Relaxed structures from a DFT study of Rh(CH2CHCH)(CO)2 adsorbed on Rh(211)

They can include metastable forms and reference structures, such as a clean host or a free molecule. Learned potentials proposed many of the starting structures, and made any amorphous part.

A slab (C5H4O2Rh73), relaxed in rev-vdW-DF2 with the first 36 atoms held:
84
Lattice="10.4379 0 0 -2.0876 10.227 0 0 0 25" pbc="T T F"
Rh 9.394 0.852 6
Rh 7.307 2.557 6
Rh 5.219 4.261 6
Rh 3.131 5.966 6
Rh 1.044 7.67 6
Rh -1.044 9.375 6
Rh 3.479 0 6.778
Rh 1.392 1.704 6.778
Rh -0.696 3.409 6.778
Rh 7.654 5.114 6.778
Rh 5.567 6.818 6.778
Rh 3.479 8.523 6.778
Rh 5.915 0.852 7.556
Rh 3.827 2.557 7.556
Rh 1.74 4.261 7.556
Rh -0.348 5.966 7.556
Rh 8.002 7.67 7.556
Rh 5.915 9.375 7.556
Rh 0 0 8.334
Rh 8.35 1.704 8.334
Rh 6.263 3.409 8.334
Rh 4.175 5.114 8.334
Rh 2.088 6.818 8.334
Rh 0 8.523 8.334
Rh 2.436 0.852 9.112
Rh 0.348 2.557 9.112
Rh 8.698 4.261 9.112
Rh 6.611 5.966 9.112
Rh 4.523 7.67 9.112
Rh 2.436 9.375 9.112
Rh 6.959 0 9.89
Rh 4.871 1.704 9.89
Rh 2.783 3.409 9.89
Rh 0.696 5.114 9.89
Rh -1.392 6.818 9.89
Rh 6.959 8.523 9.89
Rh 7.285 2.553 10.639
Rh -1.048 9.351 10.64
Rh 9.382 0.837 10.654
Rh 5.201 4.254 10.652
Rh 3.127 5.962 10.651
Rh 1.033 7.649 10.654
Rh 1.37 1.686 11.412
Rh 9.73 3.386 11.416
Rh 7.636 5.099 11.398
Rh 5.55 6.808 11.405
Rh 3.467 8.505 11.405
Rh 1.377 10.204 11.393
Rh 5.915 0.858 12.181
Rh 3.815 2.562 12.179
Rh 1.755 4.264 12.17
Rh -0.331 5.957 12.216
Rh 8.005 7.674 12.19
Rh 5.916 9.377 12.193
Rh 8.328 1.723 12.983
Rh 6.243 3.416 13.019
Rh 4.17 5.119 13.037
Rh 2.089 6.817 13.038
Rh 0 8.514 13.018
Rh -2.073 10.219 13.005
Rh 2.459 0.81 13.679
Rh 8.634 4.273 13.694
Rh 6.593 5.982 13.702
Rh 4.508 7.667 13.72
Rh 2.439 9.371 13.698
Rh 0.302 2.509 13.774
Rh 4.819 1.691 14.423
Rh 9.011 6.774 14.428
Rh 6.894 0.009 14.501
Rh 2.771 3.344 14.489
Rh 0.619 5.082 14.455
Rh 6.977 8.494 14.514
Rh 9.318 0.9 15.387
C 1.068 3.237 15.566
H 0.689 4.225 16.104
C 7.823 9.336 16.109
C 7.458 0.943 16.176
C 0.639 2.083 16.366
H 1.393 1.3 16.5
O 8.449 8.984 17.046
O 6.903 1.324 17.143
C 9.905 2.027 17.156
H 9.274 2.917 17.235
H 9.874 1.346 18.008

A slab (C5H4O2Rh73), relaxed in rev-vdW-DF2 with the first 36 atoms held:
84
Lattice="10.4379 0 0 -2.0876 10.227 0 0 0 25" pbc="T T F"
Rh 9.394 0.852 6
Rh 7.307 2.557 6
Rh 5.219 4.261 6
Rh 3.131 5.966 6
Rh 1.044 7.67 6
Rh -1.044 9.375 6
Rh 3.479 0 6.778
Rh 1.392 1.704 6.778
Rh -0.696 3.409 6.778
Rh 7.654 5.114 6.778
Rh 5.567 6.818 6.778
Rh 3.479 8.523 6.778
Rh 5.915 0.852 7.556
Rh 3.827 2.557 7.556
Rh 1.74 4.261 7.556
Rh -0.348 5.966 7.556
Rh 8.002 7.67 7.556
Rh 5.915 9.375 7.556
Rh 0 0 8.334
Rh 8.35 1.704 8.334
Rh 6.263 3.409 8.334
Rh 4.175 5.114 8.334
Rh 2.088 6.818 8.334
Rh 0 8.523 8.334
Rh 2.436 0.852 9.112
Rh 0.348 2.557 9.112
Rh 8.698 4.261 9.112
Rh 6.611 5.966 9.112
Rh 4.523 7.67 9.112
Rh 2.436 9.375 9.112
Rh 6.959 0 9.89
Rh 4.871 1.704 9.89
Rh 2.783 3.409 9.89
Rh 0.696 5.114 9.89
Rh -1.392 6.818 9.89
Rh 6.959 8.523 9.89
Rh 9.384 0.836 10.648
Rh 7.3 2.538 10.648
Rh 3.113 5.965 10.637
Rh 1.028 7.662 10.649
Rh 5.214 4.248 10.655
Rh -1.054 9.363 10.652
Rh 1.377 1.679 11.401
Rh 9.724 3.391 11.399
Rh 7.633 5.092 11.419
Rh 5.556 6.79 11.414
Rh 3.459 8.504 11.405
Rh 1.37 10.207 11.404
Rh 5.911 0.863 12.188
Rh 3.838 2.553 12.177
Rh 1.743 4.258 12.177
Rh -0.344 5.971 12.18
Rh 7.995 7.643 12.199
Rh 5.914 9.372 12.179
Rh 8.346 1.705 13.026
Rh 6.267 3.407 13.033
Rh 4.154 5.125 12.963
Rh 2.081 6.817 13.02
Rh 0.001 8.524 13.04
Rh 8.346 10.222 13.036
Rh 2.417 0.834 13.708
Rh 0.305 2.522 13.679
Rh 8.732 4.248 13.702
Rh 4.516 7.68 13.698
Rh 2.431 9.375 13.702
Rh 6.632 5.944 13.898
Rh -1.345 6.798 14.431
Rh 6.933 8.524 14.418
Rh 4.852 10.184 14.421
Rh 4.859 1.659 14.505
Rh 2.692 3.345 14.46
Rh 0.738 5.083 14.507
Rh 5.064 4.298 15.347
C 6.657 5.437 15.844
C 2.079 4.59 15.952
H 3.396 6.347 15.96
C 5.591 2.534 16.163
C 3.279 5.324 16.343
H 1.616 3.976 16.749
O 7.302 5.716 16.792
O 6.099 2.13 17.146
C 4.191 4.853 17.309
H 4.871 5.549 17.801
H 3.957 3.943 17.866

A slab (C5H4O2Rh73), relaxed in rev-vdW-DF2 with the first 36 atoms held:
84
Lattice="10.4379 0 0 -2.0876 10.227 0 0 0 25" pbc="T T F"
Rh 9.394 0.852 6
Rh 7.307 2.557 6
Rh 5.219 4.261 6
Rh 3.131 5.966 6
Rh 1.044 7.67 6
Rh -1.044 9.375 6
Rh 3.479 0 6.778
Rh 1.392 1.704 6.778
Rh -0.696 3.409 6.778
Rh 7.654 5.114 6.778
Rh 5.567 6.818 6.778
Rh 3.479 8.523 6.778
Rh 5.915 0.852 7.556
Rh 3.827 2.557 7.556
Rh 1.74 4.261 7.556
Rh -0.348 5.966 7.556
Rh 8.002 7.67 7.556
Rh 5.915 9.375 7.556
Rh 0 0 8.334
Rh 8.35 1.704 8.334
Rh 6.263 3.409 8.334
Rh 4.175 5.114 8.334
Rh 2.088 6.818 8.334
Rh 0 8.523 8.334
Rh 2.436 0.852 9.112
Rh 0.348 2.557 9.112
Rh 8.698 4.261 9.112
Rh 6.611 5.966 9.112
Rh 4.523 7.67 9.112
Rh 2.436 9.375 9.112
Rh 6.959 0 9.89
Rh 4.871 1.704 9.89
Rh 2.783 3.409 9.89
Rh 0.696 5.114 9.89
Rh -1.392 6.818 9.89
Rh 6.959 8.523 9.89
Rh 5.207 4.251 10.648
Rh -1.051 9.357 10.649
Rh 9.385 0.843 10.661
Rh 7.3 2.544 10.655
Rh 3.116 5.957 10.657
Rh 1.036 7.658 10.663
Rh 1.375 1.681 11.404
Rh 9.728 3.389 11.418
Rh 7.635 5.096 11.403
Rh 5.547 6.8 11.4
Rh 3.464 8.509 11.402
Rh 1.375 10.207 11.404
Rh 5.918 0.846 12.189
Rh 3.83 2.564 12.177
Rh 1.734 4.265 12.193
Rh -0.357 5.942 12.188
Rh 8.008 7.666 12.179
Rh 5.916 9.379 12.185
Rh 8.371 1.682 13.005
Rh 6.246 3.427 12.986
Rh 4.17 5.119 13.026
Rh 0.005 8.513 13.04
Rh -2.076 10.211 13.018
Rh 2.086 6.799 13.051
Rh 2.455 0.822 13.683
Rh 6.588 5.978 13.695
Rh 4.513 7.68 13.704
Rh 2.428 9.347 13.707
Rh 0.396 2.513 13.751
Rh 8.657 4.254 13.781
Rh 2.777 3.389 14.419
Rh 9.007 6.814 14.422
Rh 6.943 8.474 14.416
Rh 4.83 1.7 14.499
Rh 0.623 5.057 14.492
Rh 4.893 10.184 14.527
Rh 7.345 2.596 15.367
C 8.857 4.024 15.824
C 0.463 2.528 15.88
H -0.133 1.612 16.009
C 7.794 0.766 16.136
C 5.386 2.667 16.063
C -0.194 3.8 16.158
H 1.452 2.417 16.355
H 8.352 4.792 16.439
H 0.249 4.428 16.952
O 8.312 0.458 17.149
O 5.157 3.201 17.09

A slab (C5H4O2Rh73), relaxed in rev-vdW-DF2 with the first 36 atoms held:
84
Lattice="10.4379 0 0 -2.0876 10.227 0 0 0 25" pbc="T T F"
Rh 9.394 0.852 6
Rh 7.307 2.557 6
Rh 5.219 4.261 6
Rh 3.131 5.966 6
Rh 1.044 7.67 6
Rh -1.044 9.375 6
Rh 3.479 0 6.778
Rh 1.392 1.704 6.778
Rh -0.696 3.409 6.778
Rh 7.654 5.114 6.778
Rh 5.567 6.818 6.778
Rh 3.479 8.523 6.778
Rh 5.915 0.852 7.556
Rh 3.827 2.557 7.556
Rh 1.74 4.261 7.556
Rh -0.348 5.966 7.556
Rh 8.002 7.67 7.556
Rh 5.915 9.375 7.556
Rh 0 0 8.334
Rh 8.35 1.704 8.334
Rh 6.263 3.409 8.334
Rh 4.175 5.114 8.334
Rh 2.088 6.818 8.334
Rh 0 8.523 8.334
Rh 2.436 0.852 9.112
Rh 0.348 2.557 9.112
Rh 8.698 4.261 9.112
Rh 6.611 5.966 9.112
Rh 4.523 7.67 9.112
Rh 2.436 9.375 9.112
Rh 6.959 0 9.89
Rh 4.871 1.704 9.89
Rh 2.783 3.409 9.89
Rh 0.696 5.114 9.89
Rh -1.392 6.818 9.89
Rh 6.959 8.523 9.89
Rh 9.388 0.834 10.642
Rh -1.052 9.357 10.647
Rh 7.301 2.539 10.653
Rh 5.211 4.252 10.658
Rh 3.117 5.957 10.652
Rh 1.037 7.659 10.65
Rh 1.377 1.684 11.402
Rh 9.72 3.39 11.416
Rh 7.648 5.088 11.414
Rh 5.548 6.801 11.406
Rh 3.459 8.507 11.405
Rh 1.376 10.203 11.402
Rh 5.905 0.854 12.192
Rh 3.832 2.555 12.192
Rh 1.738 4.268 12.166
Rh -0.358 5.933 12.2
Rh 8.003 7.67 12.178
Rh 5.908 9.388 12.185
Rh 10.433 -0.001 13.016
Rh 8.371 1.703 13.013
Rh 6.243 3.423 12.973
Rh 4.164 5.109 13.03
Rh 2.093 6.821 13.042
Rh -0.005 8.514 13.033
Rh 2.397 0.809 13.677
Rh 0.381 2.547 13.698
Rh 6.607 5.981 13.698
Rh 4.521 7.67 13.701
Rh 2.418 9.356 13.704
Rh 8.72 4.246 13.916
Rh 0.75 5.093 14.425
Rh 9.027 6.826 14.417
Rh 6.94 8.481 14.417
Rh 4.797 1.628 14.526
Rh 2.777 3.37 14.502
Rh 4.882 10.198 14.507
Rh 7.147 2.615 15.326
C 8.615 3.903 15.873
C 7.835 0.818 16.048
C 3.648 2.436 16.049
H 5.444 4.627 15.984
H 2.954 1.755 16.566
C 5.8 3.764 16.563
C 4.902 2.662 16.707
O 9.109 4.241 16.888
O 8.442 0.606 17.035
H 6.412 4.015 17.435
H 5.132 1.966 17.525

A slab (C5H4O2Rh73), relaxed in rev-vdW-DF2 with the first 36 atoms held:
84
Lattice="10.4379 0 0 -2.0876 10.227 0 0 0 25" pbc="T T F"
Rh 9.394 0.852 6
Rh 7.307 2.557 6
Rh 5.219 4.261 6
Rh 3.131 5.966 6
Rh 1.044 7.67 6
Rh -1.044 9.375 6
Rh 3.479 0 6.778
Rh 1.392 1.704 6.778
Rh -0.696 3.409 6.778
Rh 7.654 5.114 6.778
Rh 5.567 6.818 6.778
Rh 3.479 8.523 6.778
Rh 5.915 0.852 7.556
Rh 3.827 2.557 7.556
Rh 1.74 4.261 7.556
Rh -0.348 5.966 7.556
Rh 8.002 7.67 7.556
Rh 5.915 9.375 7.556
Rh 0 0 8.334
Rh 8.35 1.704 8.334
Rh 6.263 3.409 8.334
Rh 4.175 5.114 8.334
Rh 2.088 6.818 8.334
Rh 0 8.523 8.334
Rh 2.436 0.852 9.112
Rh 0.348 2.557 9.112
Rh 8.698 4.261 9.112
Rh 6.611 5.966 9.112
Rh 4.523 7.67 9.112
Rh 2.436 9.375 9.112
Rh 6.959 0 9.89
Rh 4.871 1.704 9.89
Rh 2.783 3.409 9.89
Rh 0.696 5.114 9.89
Rh -1.392 6.818 9.89
Rh 6.959 8.523 9.89
Rh 9.388 0.834 10.648
Rh 5.198 4.253 10.641
Rh 7.291 2.544 10.653
Rh 3.113 5.956 10.651
Rh 1.039 7.665 10.651
Rh -1.054 9.356 10.654
Rh 1.38 1.685 11.397
Rh 9.716 3.396 11.419
Rh 7.638 5.091 11.412
Rh 5.546 6.801 11.394
Rh 3.462 8.511 11.404
Rh 1.381 10.213 11.406
Rh 5.914 0.858 12.189
Rh 3.834 2.56 12.191
Rh 1.729 4.266 12.184
Rh -0.329 5.967 12.17
Rh 8.02 7.66 12.207
Rh 5.922 9.371 12.179
Rh 8.375 1.686 12.983
Rh 6.262 3.426 13.014
Rh 4.157 5.111 13.014
Rh 2.08 6.807 13.039
Rh 0.017 8.527 13.031
Rh -2.08 10.216 13.027
Rh 2.447 0.85 13.704
Rh 0.369 2.512 13.689
Rh 6.546 5.98 13.684
Rh 4.504 7.674 13.692
Rh 2.426 9.369 13.717
Rh 8.647 4.235 13.776
Rh 2.73 3.391 14.43
Rh 8.973 6.821 14.442
Rh 6.919 8.479 14.422
Rh 4.851 1.742 14.514
Rh 0.664 5.024 14.513
Rh 4.859 10.15 14.503
Rh 7.434 2.443 15.399
C 9.375 5.092 15.576
C 5.545 2.897 15.967
H -1.132 6.192 16.091
C 7.489 0.603 16.283
H -0.497 2.487 16.47
C 8.628 4.209 16.465
C 8.989 2.893 16.835
O 5.152 3.591 16.838
H 7.84 4.7 17.048
O 7.713 0.136 17.341
H 8.652 2.513 17.8
